Relaxed structures from a DFT study of the gas-phase ligand exchange Si(CH3)3(N(CH3)2) + SiH3N(CH3)2 → Si(CH3)2(N(CH3)2)2 + SiH3CH3

They can include metastable forms and fragments. Learned potentials proposed many of the starting structures.

A free molecule (6 C, 18 H, 2 N and 1 Si atoms, singlet), relaxed in ωB97X-D3(BJ):
27
pbc="F F F"
C 1.338 1.675 0.967
H 0.906 2.535 1.518
H 1.299 1.901 -0.109
H 2.403 1.598 1.257
N 0.635 0.436 1.24
C 0.669 0.058 2.635
H 0.18 0.807 3.291
H 0.165 -0.906 2.792
H 1.713 -0.052 2.987
Si -0.535 -0.14 0.109
C -1.13 -1.818 0.693
H -0.292 -2.515 0.856
H -1.718 -1.763 1.622
H -1.78 -2.253 -0.084
C -2.018 0.993 -0.051
H -1.736 1.983 -0.443
H -2.806 0.578 -0.7
H -2.459 1.143 0.948
N 0.26 -0.2 -1.422
C -0.407 0.007 -2.689
H -0.685 -0.946 -3.184
H 0.246 0.561 -3.39
H -1.324 0.598 -2.557
C 1.509 -0.926 -1.547
H 1.368 -1.938 -1.977
H 2.217 -0.384 -2.202
H 1.982 -1.034 -0.559
